Relaxed crystal structures

PbSO3 (Pnma), relaxed in r2SCAN:
{"group": "Pnma", "cell": {"a": 7.926, "b": 5.495, "c": 6.809}, "sites": [["Pb", "4c", 0.1866, 0.25, 0.1367], ["S", "4c", 0.0345, 0.25, 0.6487], ["O", "4c", 0.1889, 0.25, 0.516], ["O", "8d", 0.0612, 0.0298, 0.7847]]}
